Relaxed point defects in K2GaInTe4 (I-42m)

Each is one defect in a periodic cell, named by the atoms that it adds and removes. Nearby atoms may have rearranged, and its site needn't be the most stable one. Unless it was free, the lattice is the bulk crystal's, which may come from another functional.

One Te vacancy (Ga6In6K12Te23, charge +2), loosely relaxed in r2SCAN+rVV10:
47
Lattice="-8.5571 8.5571 0 8.5571 8.5571 0 4.2786 4.2786 -10.737" pbc="T T T"
In 0.056 8.611 -10.712
Ga 4.27 12.827 -10.726
Te 11.253 11.254 -9.067
Te 5.758 14.31 -9.097
Te 2.828 11.384 -8.998
Te 7.052 9.979 -8.871
Te 1.42 15.604 -8.858
Te 1.505 7.1 -8.811
Te -1.457 10.065 -8.816
Ga 8.531 8.536 -7.24
K 8.392 12.914 -7.183
K 4.349 16.937 -7.179
Ga 0.012 8.572 -7.142
K 4.283 8.624 -7.1
K 0.073 12.83 -7.094
In 4.323 12.865 -7.137
In -4.881 12.205 -6.687
Te 1.543 18.652 -5.672
Te 1.501 10.048 -5.514
Te -1.437 7.122 -5.433
Te -1.4 15.709 -5.433
Te 2.842 5.811 -5.225
Te -2.734 11.377 -5.204
Te 5.766 11.379 -5.223
Te 2.832 14.311 -5.232
K 0.045 4.367 -3.604
K -4.186 8.593 -3.595
In 0.055 8.603 -3.563
K 4.269 8.633 -3.557
K 0.085 12.817 -3.554
Ga 4.283 12.834 -3.562
In 0.133 17.226 -3.642
Ga -4.196 12.914 -3.543
Te -2.786 5.766 -1.941
Te -5.67 11.442 -1.91
Te -2.697 14.411 -1.899
Te 2.842 11.396 -1.838
Te 1.476 7.099 -1.661
Te -1.45 10.03 -1.668
Te 7.118 10.066 -1.717
Te 1.515 15.669 -1.696
Ga 8.021 8.025 -0.465
K -0.024 4.35 -0.015
K -4.199 8.533 -0.012
K 4.195 8.62 -0.004
K 0.068 12.748 -0.001
In -4.203 12.903 -0.016

One Te vacancy (Ga6In6K12Te23, charge -2), relaxed in r2SCAN+rVV10:
47
Lattice="-8.5571 8.5571 0 8.5571 8.5571 0 4.2786 4.2786 -10.737" pbc="T T T"
In 0.067 8.612 -10.734
Ga 4.255 12.808 -10.711
K 8.679 12.767 -10.726
K 4.219 17.226 -10.732
Ga -3.988 13.066 -10.591
Te 5.768 14.314 -9.126
Te 2.79 11.359 -9.011
Te 2.836 19.945 -8.976
Te 1.481 7.098 -8.81
Te 7.018 9.918 -8.843
Te -1.459 10.035 -8.829
Te 1.356 15.571 -8.832
In 4.653 4.687 -7.459
K 8.631 12.793 -7.171
In 4.311 12.873 -7.151
K 4.24 17.181 -7.179
K 4.27 8.486 -7.07
Ga 8.484 8.492 -7.122
Ga -0.005 8.56 -7.148
K -0.076 12.829 -7.075
Te -1.468 7.092 -5.455
Te 1.477 10.035 -5.502
Te 1.431 18.54 -5.548
Te 7.062 7.062 -5.381
Te 2.747 5.744 -5.213
Te -2.815 11.314 -5.23
Te 5.73 11.351 -5.247
Te 2.796 14.283 -5.247
Ga -4.306 12.802 -3.683
K 0.009 4.223 -3.6
K -4.308 8.571 -3.606
In 0.015 8.564 -3.561
Ga 4.248 12.802 -3.572
K 4.247 8.536 -3.549
K -0.02 12.771 -3.55
In 0.04 17.133 -3.486
Te -2.785 5.76 -1.972
Te -2.827 14.275 -1.98
Te -5.765 11.343 -1.895
Te 6.994 10.068 -1.772
Te 2.82 11.363 -1.809
Te 1.54 15.495 -1.809
Te 1.442 7.07 -1.641
Te -1.483 9.995 -1.645
K -0.009 4.147 -0.016
K -4.428 8.547 -0.021
In -4.262 12.843 -0.044

One Te vacancy (Ga6In6K12Te23, charge +1, atomic moments summing to 0.6 μB), loosely relaxed in r2SCAN+rVV10:
47
Lattice="-8.5571 8.5571 0 8.5571 8.5571 0 4.2786 4.2786 -10.737" pbc="T T T"
In 0.06 8.617 -10.713
Ga 4.276 12.832 -10.722
K 4.355 17.069 -10.735
Te 5.767 14.319 -9.098
Te 2.724 19.836 -9.059
Te 2.824 11.383 -9.006
Te 7.065 9.993 -8.87
Te 1.432 15.613 -8.853
Te 1.508 7.107 -8.81
Te -1.455 10.056 -8.807
Ga 8.548 8.556 -7.226
K 8.433 12.905 -7.182
K 4.345 16.977 -7.178
Ga 0.02 8.571 -7.139
K 4.286 8.614 -7.097
K 0.051 12.825 -7.092
In 4.321 12.87 -7.147
In -4.938 12.166 -6.633
Te 1.543 18.655 -5.622
Te 1.506 10.051 -5.5
Te -1.413 15.696 -5.478
Te -1.431 7.12 -5.421
Te 2.823 5.836 -5.205
Te -2.729 11.366 -5.18
Te 5.765 11.392 -5.24
Te 2.834 14.313 -5.247
K 0.053 4.329 -3.595
K -4.226 8.602 -3.591
In 0.061 8.601 -3.552
K 4.295 8.644 -3.557
K 0.09 12.842 -3.557
Ga 4.282 12.839 -3.569
In 0.122 17.207 -3.62
Ga 4.353 4.36 -3.543
Te -2.783 5.772 -1.951
Te -5.664 11.448 -1.86
Te -2.668 14.444 -1.921
Te 2.842 11.4 -1.843
Te -1.442 10.038 -1.656
Te 7.1 10.086 -1.723
Te 1.555 15.639 -1.709
Te 1.486 7.103 -1.645
Ga -0.727 16.369 -0.656
K -0.011 4.323 -0.017
K -4.224 8.545 -0.013
K 4.241 8.634 -0.001
In -4.162 12.939 -0.015

One Te vacancy (Ga6In6K12Te23, charge -1, atomic moments summing to 0.6 μB), relaxed in r2SCAN+rVV10:
47
Lattice="-8.5571 8.5571 0 8.5571 8.5571 0 4.2786 4.2786 -10.737" pbc="T T T"
In 0.065 8.613 -10.73
Ga 4.262 12.813 -10.716
K 8.6 12.764 -10.719
K 4.218 17.149 -10.719
Ga 4.234 21.312 -10.583
Te 5.761 14.312 -9.106
Te 2.813 11.372 -8.991
Te 2.698 19.806 -8.93
Te 1.481 7.096 -8.817
Te 7.024 9.912 -8.846
Te -1.451 10.041 -8.829
Te 1.351 15.579 -8.838
In 4.611 4.627 -7.565
K 8.573 12.82 -7.159
K 4.264 17.123 -7.163
K 4.278 8.517 -7.078
Ga 8.491 8.498 -7.124
Ga -0.001 8.557 -7.147
K -0.03 12.832 -7.077
In 4.319 12.874 -7.127
Te 1.488 10.037 -5.509
Te 1.444 18.555 -5.546
Te -1.463 7.097 -5.446
Te -1.475 15.631 -5.364
Te 2.802 5.752 -5.331
Te -2.802 11.365 -5.339
Te 5.741 11.358 -5.213
Te 2.804 14.298 -5.218
Ga -4.274 12.836 -3.738
K 0.049 4.264 -3.606
K 4.236 8.545 -3.552
K -4.276 8.612 -3.609
In 0.029 8.577 -3.572
K -0.007 12.773 -3.553
Ga 4.253 12.811 -3.552
In 0.059 17.159 -3.493
Te -2.783 5.766 -1.966
Te -5.72 11.391 -1.955
Te -2.807 14.295 -2.008
Te 2.818 11.369 -1.81
Te 1.455 7.08 -1.651
Te -1.47 10.006 -1.655
Te 1.491 15.586 -1.653
Te 7.061 10.026 -1.633
In -4.24 12.869 -0.06
K 0.003 4.232 -0.015
K -4.326 8.555 -0.016

One Ga vacancy (Ga5In6K12Te24, charge -3), relaxed in r2SCAN+rVV10:
47
Lattice="-8.5571 8.5571 0 8.5571 8.5571 0 4.2786 4.2786 -10.737" pbc="T T T"
In 0.052 17.161 -10.714
Te 5.771 14.334 -9.188
Te 2.789 11.356 -9.075
Te 5.891 5.894 -8.936
Te 1.452 7.098 -8.811
Te -1.468 10.017 -8.817
Te 7.092 10.023 -8.815
Te 11.211 11.213 -8.841
Te 1.464 15.648 -8.807
In -4.262 12.846 -7.415
Ga -0.023 8.546 -7.16
In 4.322 12.861 -7.206
K 4.364 8.497 -7.147
Ga 8.532 8.537 -7.062
K 8.585 12.774 -7.136
K -0.06 12.923 -7.147
K 4.216 17.138 -7.138
Te 1.478 10.036 -5.537
Te -1.468 7.096 -5.427
Te 1.427 18.528 -5.38
Te 2.823 5.724 -5.312
Te -2.835 11.377 -5.3
Te 5.74 11.372 -5.296
Te 2.824 14.291 -5.309
Te -1.446 15.666 -5.327
K 0.022 4.23 -3.585
Ga 4.26 4.265 -3.642
K -4.337 8.571 -3.586
In 0.039 8.59 -3.572
K 4.28 8.573 -3.591
K 0.023 12.839 -3.592
Ga 4.261 12.819 -3.609
In 0.011 17.113 -3.305
Te 5.745 5.746 -1.983
Te -2.795 5.76 -1.968
Te 2.841 2.846 -1.86
Te 6.908 10.203 -1.878
Te 2.809 11.368 -1.863
Te 1.64 15.459 -1.851
Te 1.458 7.083 -1.657
Te -1.479 10.024 -1.678
K -0.017 4.078 -0.002
In -4.245 4.319 -0.016
K -4.484 8.55 -0.008
Ga -0.03 8.547 -0.005
K 4.507 8.542 -0.003
K -0.025 13.064 -0.002

One Ga vacancy (Ga5In6K12Te24, charge -2, atomic moments summing to 0.6 μB), relaxed in r2SCAN+rVV10:
47
Lattice="-8.5571 8.5571 0 8.5571 8.5571 0 4.2786 4.2786 -10.737" pbc="T T T"
Te 5.769 14.334 -9.17
Te 2.804 11.368 -9.053
Te 7.087 10.009 -8.852
Te -2.686 14.395 -8.896
Te 1.457 7.094 -8.805
Te -1.463 10.023 -8.811
Te 11.219 11.247 -8.817
Te 1.458 15.656 -8.844
In -4.276 12.824 -7.288
Ga -0.021 8.544 -7.15
K 4.311 8.556 -7.153
In 4.326 12.868 -7.184
Ga 8.539 8.546 -7.128
K 8.528 12.811 -7.14
K 0.012 12.87 -7.15
K 4.248 17.094 -7.142
Te 1.483 10.026 -5.526
Te 9.981 9.986 -5.466
Te -1.467 7.093 -5.423
Te -1.456 15.653 -5.447
Te 2.82 5.728 -5.28
Te -2.823 11.376 -5.263
Te 5.737 11.372 -5.269
Te 2.825 14.291 -5.275
K 0.014 4.233 -3.589
Ga 4.265 4.271 -3.609
K -4.319 8.565 -3.59
In 0.033 8.586 -3.563
K 4.256 8.564 -3.594
K 0.021 12.832 -3.59
Ga 4.269 12.824 -3.585
In 0.007 17.119 -3.383
Te -2.79 5.766 -1.951
Te 5.76 5.767 -1.983
Te 2.824 2.824 -1.872
Te 6.916 10.153 -1.893
Te 1.605 15.517 -1.852
Te 2.813 11.381 -1.848
Te 1.457 7.079 -1.654
Te -1.473 10.03 -1.668
K -0.029 4.093 -0.018
In -4.237 4.322 -0.002
K -4.425 8.537 -0.018
Ga -0.021 8.55 0.001
K 4.467 8.555 -0.007
In -4.231 12.881 -0.022
K -0.01 13.05 -0.005

One In vacancy (Ga6In5K12Te24, charge -3), relaxed in r2SCAN+rVV10:
47
Lattice="-8.5571 8.5571 0 8.5571 8.5571 0 4.2786 4.2786 -10.737" pbc="T T T"
Ga 4.256 12.816 -10.716
Ga 4.259 4.265 -10.521
Te 5.814 5.814 -9.2
Te 11.303 11.305 -9.089
Te 5.767 14.32 -9.086
Te 2.796 11.352 -8.977
Te 1.457 7.087 -8.878
Te -1.471 10.014 -8.886
Te 7.088 10.005 -8.806
Te 1.442 15.636 -8.796
K 4.3 8.231 -7.159
Ga -0.023 8.538 -7.201
K 8.8 12.847 -7.157
K -0.321 12.855 -7.162
In 4.315 12.863 -7.164
K 4.288 17.344 -7.163
Ga 8.526 8.531 -7.121
Te 1.48 10.038 -5.593
Te -1.469 7.089 -5.477
Te 1.46 18.57 -5.496
Te -1.456 15.656 -5.367
Te 5.742 11.361 -5.254
Te 2.805 14.295 -5.263
Te 2.723 5.823 -5.169
Te -2.731 11.267 -5.155
Ga 4.272 4.271 -3.789
K 0.056 4.255 -3.581
K 4.25 8.538 -3.584
K -4.304 8.605 -3.578
In 0.032 8.601 -3.614
K -0.02 12.804 -3.585
Ga 4.255 12.814 -3.599
In 0.043 17.148 -3.495
Te -2.798 5.753 -1.99
Te -2.818 14.293 -2.019
Te 2.858 2.86 -1.94
Te 2.806 11.365 -1.88
Te 1.436 7.103 -1.66
Te -1.459 9.998 -1.654
Te 7.08 10.016 -1.64
Te 1.459 15.632 -1.627
K 0.058 4.248 -0.013
In -4.244 4.31 -0.029
K 4.332 8.455 -0.009
K -4.313 8.612 -0.012
In -4.231 12.876 -0.043
K -0.098 12.887 -0.006

One In vacancy (Ga6In5K12Te24, charge -2, atomic moments summing to 0.6 μB), relaxed in r2SCAN+rVV10:
47
Lattice="-8.5571 8.5571 0 8.5571 8.5571 0 4.2786 4.2786 -10.737" pbc="T T T"
Ga 4.28 4.29 -10.706
Ga 4.254 12.815 -10.725
In 0.024 17.13 -10.734
K 4.234 17.127 -10.732
Te -2.787 14.316 -9.208
Te 11.394 11.408 -9.096
Te 5.762 14.319 -9.09
Te 2.795 11.348 -8.985
Te 1.457 7.081 -8.877
Te -1.473 10.014 -8.884
Te 7.089 10.001 -8.792
Te 1.447 15.646 -8.782
Ga -0.026 8.533 -7.201
In 4.309 12.859 -7.171
K 4.273 8.279 -7.148
Ga 8.526 8.531 -7.105
K -0.271 12.832 -7.148
K 8.736 12.867 -7.137
K 4.311 17.305 -7.139
Te 1.474 10.033 -5.595
Te -1.471 7.086 -5.478
Te 10.028 10.028 -5.508
Te 7.082 7.081 -5.389
Te 5.734 11.354 -5.263
Te 2.805 14.294 -5.271
Te 2.748 5.78 -5.151
Te -2.75 11.297 -5.127
Ga -4.29 12.818 -3.728
K 0.044 4.26 -3.575
K 4.248 8.533 -3.579
K -4.291 8.602 -3.573
In 0.03 8.597 -3.617
K -0.013 12.816 -3.575
Ga 4.256 12.815 -3.606
In 0.036 17.141 -3.554
Te -2.8 5.752 -1.992
Te 2.837 2.837 -1.866
Te 5.749 5.75 -1.904
Te 2.81 11.366 -1.88
Te 1.438 7.099 -1.672
Te -1.457 10.001 -1.667
Te 7.074 10.026 -1.701
Te 1.468 15.629 -1.684
In -4.24 4.31 -0.031
K 0.017 4.284 -0.009
K 4.289 8.51 -0.007
K -4.272 8.567 -0.01

One interstitial K atom (Ga6In6K13Te24, charge +1), relaxed in r2SCAN+rVV10:
49
Lattice="-8.5571 8.5571 0 8.5571 8.5571 0 4.2786 4.2786 -10.737" pbc="T T T"
Ga 4.274 4.287 -10.724
K 8.571 12.854 -10.699
Te -1.087 10.084 -9.173
Te 5.759 5.8 -9.134
Te 2.803 11.377 -9.052
Te 5.712 14.303 -9.072
Te 1.094 15.622 -9.08
Te 2.88 19.964 -8.923
Te 1.581 7.013 -8.821
Te 7.001 10.159 -8.793
Ga 0.087 8.575 -7.284
K 4.297 8.577 -7.167
Ga 8.436 8.564 -7.223
K -0.035 12.881 -7.169
K 3.473 16.077 -7.185
In 4.287 4.552 -7.092
K -3.337 9.701 -7.135
In 4.355 12.673 -7.13
K 8.555 12.883 -7.147
Te 1.558 18.525 -5.65
Te -1.527 7.216 -5.582
Te 1.457 10.073 -5.59
Te 7.103 7.13 -5.437
Te 5.864 11.254 -5.251
Te 2.69 5.919 -5.246
Te 2.776 13.933 -5.084
Te -2.784 11.814 -5.001
K 0.028 4.27 -3.635
K -4.296 8.616 -3.59
In 0.006 8.634 -3.647
K 4.255 8.62 -3.587
In 0.076 17.177 -3.607
Ga 4.112 4.556 -3.472
Ga 4.393 12.625 -3.523
K 0.027 12.869 -3.438
Te -2.701 5.736 -2.088
Te 2.719 2.928 -1.917
Te 5.705 5.938 -1.871
Te 2.87 11.285 -1.798
Te 1.43 7.146 -1.716
Te 7.127 10.032 -1.689
Te -1.465 10.059 -1.706
Te 1.47 15.679 -1.672
In -3.951 4.149 -0.145
In 4.092 4.531 -0.079
K -4.256 8.585 -0.126
K 0.009 4.341 -0.029
Ga -0.041 8.566 -0.02
K -0.016 12.875 -0.003

One interstitial Ga atom (Ga7In6K12Te24, charge +3), loosely relaxed in r2SCAN+rVV10:
49
Lattice="-8.5571 8.5571 0 8.5571 8.5571 0 4.2786 4.2786 -10.737" pbc="T T T"
In 0.064 8.593 -10.662
K 4.214 8.561 -10.732
Ga 12.802 12.826 -10.713
Te 5.756 5.76 -9.131
Te 5.757 14.352 -9.141
Te 6.873 10.274 -9.04
Te 2.779 11.422 -8.995
Te 2.807 19.909 -9.017
Te 1.495 7.084 -8.801
Te -1.458 10.012 -8.834
Te 1.299 15.722 -8.802
Ga 8.184 8.845 -7.408
K 4.233 8.516 -7.184
K -0.074 12.681 -7.209
In -4.219 12.846 -7.181
In 4.386 12.846 -7.242
K 8.566 12.948 -7.183
K 4.483 17.104 -7.204
Ga 0.003 8.538 -7.136
Ga 1.336 15.782 -6.13
Te 1.493 18.463 -5.652
Te 1.514 10.037 -5.535
Te -1.309 15.64 -5.487
Te -1.415 7.082 -5.406
Te 2.847 5.715 -5.268
Te -2.789 11.35 -5.262
Te 5.783 11.324 -5.286
Te 3.073 14.24 -5.153
K 4.172 8.546 -3.56
In 0.068 8.609 -3.578
K 0.108 12.693 -3.562
Ga -4.254 12.803 -3.617
K 0.074 4.352 -3.55
K -4.14 8.592 -3.532
In 8.557 8.715 -3.457
Ga 4.569 12.475 -3.27
Te -2.724 14.346 -2.039
Te -2.752 5.734 -1.912
Te -5.71 11.37 -1.857
Te 2.832 11.307 -1.758
Te -1.457 10.021 -1.667
Te 1.45 15.679 -1.707
Te 1.462 7.086 -1.628
Te 7.053 10.091 -1.642
In 4.158 4.588 -0.184
K -4.296 8.529 -0.008
Ga -0.033 8.56 -0.002
K 4.358 8.609 0
K -0.05 12.885 -0.009

One interstitial Ga atom (Ga7In6K12Te24, charge +1), relaxed in r2SCAN+rVV10:
49
Lattice="-8.5571 8.5571 0 8.5571 8.5571 0 4.2786 4.2786 -10.737" pbc="T T T"
Ga 4.25 12.805 -10.681
In 0.107 8.536 -10.637
Ga -2.839 11.377 -9.764
Te -2.824 14.228 -9.192
Te 11.387 11.412 -9.092
Te 5.73 14.316 -9.073
Te 2.798 11.359 -8.967
Te 7.074 10.025 -8.877
Te 1.602 6.957 -8.8
Te 1.44 15.627 -8.846
Te -1.245 9.715 -8.429
Ga 8.517 8.543 -7.216
In 4.242 4.37 -7.107
K 4.313 8.621 -7.136
K 0.052 12.806 -7.103
K 8.446 12.837 -7.14
In 4.281 12.876 -7.119
K 4.29 16.977 -7.099
Ga 0.281 8.236 -6.879
Te 10.044 10.072 -5.662
Te 7.033 7.091 -5.542
Te 1.572 9.984 -5.378
Te -1.431 6.995 -5.262
Te -2.861 11.381 -5.266
Te 2.78 5.763 -5.216
Te 5.709 11.396 -5.216
Te 2.779 14.294 -5.194
In 8.441 8.742 -3.756
K 0.055 4.284 -3.558
Ga 4.242 4.26 -3.556
K 4.228 8.546 -3.555
K -4.333 8.596 -3.576
K -0.029 12.817 -3.574
In 0.067 8.558 -3.473
Ga 4.234 12.832 -3.517
Te 5.75 5.759 -1.964
Te 2.796 2.795 -1.85
Te -2.853 5.784 -1.887
Te 6.876 10.243 -1.888
Te 2.782 11.433 -1.759
Te 1.285 15.792 -1.804
Te 1.481 7.064 -1.578
Te -1.47 10.001 -1.647
Ga 8.213 8.804 -0.238
K -0.034 4.317 0
In 4.306 4.308 -0.021
K -4.169 8.56 -0.028
K 4.243 8.574 -0.004
K -0.085 12.747 -0.021

One interstitial Ga atom (Ga7In6K12Te24, charge +2, atomic moments summing to 0.6 μB), relaxed in r2SCAN+rVV10:
49
Lattice="-8.5571 8.5571 0 8.5571 8.5571 0 4.2786 4.2786 -10.737" pbc="T T T"
Ga 4.257 12.804 -10.688
Ga -2.942 11.455 -9.704
Te -2.81 14.19 -9.178
Te 5.754 14.307 -9.082
Te 2.897 19.928 -9.051
Te 2.816 11.349 -8.973
Te 7.096 10.004 -8.851
Te 1.532 7.002 -8.805
Te 1.457 15.623 -8.835
Te -1.254 9.827 -8.618
Ga -0.018 17.079 -7.191
K 4.316 8.623 -7.122
K 0.085 12.834 -7.099
K 8.432 12.824 -7.122
In 4.296 12.874 -7.133
K 4.324 16.967 -7.108
In 4.251 4.392 -7.039
Ga 0.227 8.267 -6.877
Te 1.506 18.608 -5.619
Te 7.061 7.079 -5.484
Te 1.528 10.003 -5.429
Te -1.454 7.021 -5.304
Te -2.849 11.376 -5.254
Te 2.759 5.779 -5.202
Te 5.707 11.378 -5.216
Te 2.788 14.291 -5.213
In 8.451 8.751 -3.722
K 0.055 4.292 -3.563
K 4.205 8.544 -3.56
K -4.343 8.591 -3.568
K -0.03 12.814 -3.568
Ga 4.235 4.26 -3.543
In 0.06 8.565 -3.48
Ga 4.23 12.829 -3.547
Te 5.746 5.758 -1.959
Te -2.836 5.79 -1.934
Te 6.857 10.252 -1.893
Te -5.764 11.344 -1.844
Te 2.773 11.41 -1.8
Te -1.473 9.997 -1.652
Te 1.31 15.743 -1.678
Te 1.479 7.062 -1.597
Ga 8.176 8.836 -0.234
In -4.164 4.245 -0.006
K -0.022 4.336 -0.001
K -4.129 8.537 -0.027
K 4.233 8.538 -0.001
K -0.082 12.696 -0.028
In -4.241 12.849 -0.013

One interstitial In atom (Ga6In7K12Te24, charge +3), loosely relaxed in r2SCAN+rVV10:
49
Lattice="-8.5571 8.5571 0 8.5571 8.5571 0 4.2786 4.2786 -10.737" pbc="T T T"
Ga 4.241 12.742 -10.716
Te -2.811 14.248 -9.072
Te 5.732 14.233 -9.113
Te 2.783 11.277 -9.012
Te 7.115 9.949 -8.884
Te 1.459 15.596 -8.87
Te 2.862 19.942 -8.93
Te 1.233 7.034 -8.806
Te -1.443 9.752 -8.82
In 3.219 5.413 -7.702
In -3.103 11.71 -7.72
In 4.293 12.789 -7.167
Ga -0.016 17.038 -7.188
K 4.379 8.744 -7.091
K 8.295 12.733 -7.097
K 0.236 12.86 -7.089
K 4.24 16.791 -7.099
Ga -0.043 8.462 -6.916
Te 1.496 18.544 -5.584
Te 1.493 9.978 -5.495
Te -1.465 15.592 -5.458
Te -1.491 7.003 -5.303
Te 5.736 11.313 -5.225
Te 2.813 14.233 -5.234
Te 2.733 5.807 -5.068
Te -2.702 11.231 -5.076
K 0.046 4.128 -3.574
K -4.365 8.535 -3.579
Ga -4.26 12.796 -3.607
Ga 4.266 12.771 -3.611
In 0.05 17.098 -3.634
In 0.07 8.543 -3.497
K 4.315 8.55 -3.543
K 0.054 12.804 -3.549
Te -2.711 5.784 -2.08
Te -2.765 14.275 -1.997
Te -5.71 11.332 -1.91
Te 2.83 11.332 -1.854
Te -1.458 9.97 -1.656
Te 7.084 9.989 -1.675
Te 1.479 15.583 -1.657
Te 1.478 7.024 -1.632
In -4.136 4.337 -0.25
In -4.212 12.821 -0.058
Ga -0.018 17.053 -0.144
K 0.02 4.303 -0.038
K 4.23 8.448 -0.03
K -4.185 8.507 -0.046
K -0.047 12.726 -0.031

One interstitial In atom (Ga6In7K12Te24, charge +1), relaxed in r2SCAN+rVV10:
49
Lattice="-8.5571 8.5571 0 8.5571 8.5571 0 4.2786 4.2786 -10.737" pbc="T T T"
Ga 4.266 12.83 -10.709
K 8.621 12.84 -10.692
K 4.299 17.167 -10.582
Te 5.773 5.843 -9.214
Te 1.053 15.641 -9.201
Te -1.124 10.184 -8.967
Te 2.801 11.385 -9.016
Te 5.732 14.269 -9.012
Te 2.902 19.976 -8.96
Te 1.554 7.054 -8.781
Te 6.99 10.164 -8.85
Ga 8.426 8.56 -7.293
In 4.308 4.593 -7.2
Ga 0.128 8.601 -7.171
K 4.314 8.597 -7.167
K 0.072 12.954 -7.164
K 3.317 15.964 -7.2
In -3.334 9.701 -7.106
In 4.361 12.661 -7.064
K 8.549 12.867 -7.145
Te 1.51 18.526 -5.686
Te 7.1 7.125 -5.484
Te -1.484 7.23 -5.521
Te 1.511 10.092 -5.509
Te 2.719 5.89 -5.304
Te 5.869 11.24 -5.188
Te -2.681 11.793 -5.194
Te 2.802 13.909 -4.987
K -4.272 8.611 -3.726
K 0.006 4.336 -3.631
Ga 4.148 4.485 -3.587
In 0.045 8.629 -3.586
K 4.232 8.597 -3.571
In 8.606 8.63 -3.645
Ga 4.399 12.581 -3.436
K 0.036 12.815 -3.381
Te 2.73 2.89 -2.038
Te -2.75 5.744 -2.003
Te 5.718 5.88 -1.972
Te 1.458 7.122 -1.677
Te -1.443 10.042 -1.661
Te 7.103 10.047 -1.714
Te 2.859 11.279 -1.691
Te 1.449 15.684 -1.708
In 4.036 4.54 -0.181
K -4.284 8.561 -0.176
In -4.039 4.213 -0.034
K -0.031 4.339 -0.04
Ga 8.552 8.587 -0.036

One interstitial In atom (Ga6In7K12Te24, charge +2, atomic moments summing to 0.6 μB), loosely relaxed in r2SCAN+rVV10:
49
Lattice="-8.5571 8.5571 0 8.5571 8.5571 0 4.2786 4.2786 -10.737" pbc="T T T"
Ga 4.258 12.749 -10.722
Te 5.756 14.256 -9.122
Te 2.8 11.293 -9.012
Te -2.825 14.22 -9.042
Te 2.827 19.879 -8.961
Te 1.361 7.097 -8.874
Te -1.397 9.868 -8.888
Te 7.098 9.965 -8.847
Te 1.462 15.6 -8.845
In 3.179 5.346 -7.671
In -3.145 11.666 -7.62
In 4.312 12.802 -7.185
Ga -0.017 17.044 -7.17
K 4.338 8.688 -7.109
K 0.199 12.839 -7.109
K 8.332 12.776 -7.117
K 4.273 16.831 -7.119
Ga -0.022 8.492 -7.026
Te 1.495 18.548 -5.568
Te 1.488 9.979 -5.509
Te -1.466 7.039 -5.39
Te -1.467 15.594 -5.448
Te 5.749 11.309 -5.264
Te 2.812 14.248 -5.279
Te 2.76 5.762 -5.002
Te -2.697 11.217 -4.944
Ga 4.27 12.776 -3.654
K 0.033 4.131 -3.571
K -4.381 8.524 -3.564
K 4.333 8.535 -3.559
K 0.05 12.841 -3.553
In 0.049 17.096 -3.618
In 0.054 8.542 -3.53
Ga -4.256 12.78 -3.512
Te -2.733 5.769 -2.122
Te 2.803 11.299 -1.97
Te -2.766 14.293 -1.919
Te -5.74 11.325 -1.832
Te 1.469 7.024 -1.653
Te -1.458 9.964 -1.653
Te 7.091 9.969 -1.664
Te 1.473 15.584 -1.656
In 4.366 12.849 -0.29
Ga -0.019 17.034 -0.093
K -0.006 4.301 -0.028
K -4.187 8.492 -0.031
K 4.226 8.49 -0.032
K -0.011 12.724 -0.029
In -4.231 12.83 -0.009

Te in place of one K atom (Ga6In6K11Te25, charge +1), relaxed in r2SCAN+rVV10:
48
Lattice="-8.5571 8.5571 0 8.5571 8.5571 0 4.2786 4.2786 -10.737" pbc="T T T"
K 8.577 12.83 -10.715
Te 4.359 8.629 -9.563
Te 5.64 5.801 -9.231
Te 2.974 11.313 -9.188
Te 5.812 14.326 -9.148
Te 1.537 7.22 -8.989
Te 7.059 9.88 -8.981
Te 11.308 11.367 -9.045
Te -1.456 10.09 -8.904
Te 1.472 15.551 -8.888
In 4.203 4.348 -7.182
Ga 0.032 8.657 -7.223
K -0.038 12.832 -7.209
In 4.437 12.803 -7.197
Ga -0.062 16.913 -7.192
K 4.29 17.092 -7.242
K 8.54 12.877 -7.054
K 4.265 8.443 -6.451
Te 9.942 9.973 -5.674
Te -1.404 7.157 -5.552
Te 1.48 10.125 -5.569
Te -2.826 11.371 -5.375
Te 2.813 14.247 -5.415
Te -1.45 15.517 -5.422
Te 2.723 5.653 -5.186
Te 5.804 11.384 -5.206
K -4.342 8.572 -3.736
In 0.072 8.599 -3.643
In 8.554 8.596 -3.629
Ga -4.269 12.743 -3.623
K 0.036 12.794 -3.623
Ga 4.226 12.859 -3.642
K 4.252 8.595 -3.365
K 0 4.277 -3.104
Te -2.869 5.873 -2.091
Te -2.78 14.265 -2.02
Te -5.703 11.274 -1.936
Te 2.807 11.425 -1.882
Te 1.528 7.123 -1.743
Te -1.443 10.027 -1.738
Te 7.032 10.005 -1.735
Te 1.429 15.663 -1.711
In -4.248 4.45 -0.129
K -4.265 8.541 -0.103
Ga 8.428 8.507 -0.096
Ga 0.104 8.61 -0.128
In -4.172 12.733 -0.129
K -0.003 12.861 -0.055

Te in place of one K atom (Ga6In6K11Te25, charge +3), relaxed in r2SCAN+rVV10:
48
Lattice="-8.5571 8.5571 0 8.5571 8.5571 0 4.2786 4.2786 -10.737" pbc="T T T"
Te 5.118 8.768 -10.699
K 0.046 12.655 -10.72
Ga 4.25 12.859 -10.709
Te 3.022 11.09 -9.168
Te 5.721 5.837 -9.144
Te 11.351 11.418 -9.075
Te 5.757 14.288 -9.128
Te 7.16 9.882 -8.925
Te 1.493 7.14 -8.811
Te -1.473 10.022 -8.837
Te 1.511 15.455 -8.805
Ga -0.046 8.525 -7.154
In 4.358 12.748 -7.203
K 8.486 12.962 -7.189
K 4.254 17.104 -7.21
In 4.15 4.372 -7.134
K 4.241 8.509 -7.087
K -0.117 12.731 -7.079
Ga -0.041 16.78 -7.12
Te 9.887 10.025 -5.759
Te -1.587 7.08 -5.484
Te 1.408 9.967 -5.45
Te 2.759 14.152 -5.368
Te 5.756 11.309 -5.259
Te -1.52 15.564 -5.336
Te 2.692 5.851 -5.237
Te -3.035 11.401 -5.161
K -4.405 8.448 -3.658
K -0.094 4.309 -3.62
Ga 4.203 4.5 -3.585
In -0.161 8.54 -3.619
K 4.265 8.659 -3.579
In 8.552 8.697 -3.615
K 0.021 12.755 -3.558
Ga 4.227 12.758 -3.62
Te -2.844 5.726 -2.026
Te 5.838 5.859 -1.996
Te 2.795 11.346 -1.832
Te 2.783 2.98 -1.702
Te 1.44 15.732 -1.725
Te 1.462 7.052 -1.602
Te -1.529 9.983 -1.639
Te 7.209 10.238 -1.65
Ga 8.521 8.587 -0.058
In -4.206 4.309 -0.013
K 4.392 8.701 -0.032
In -3.835 12.842 -0.002
K 0.118 12.885 -0.021
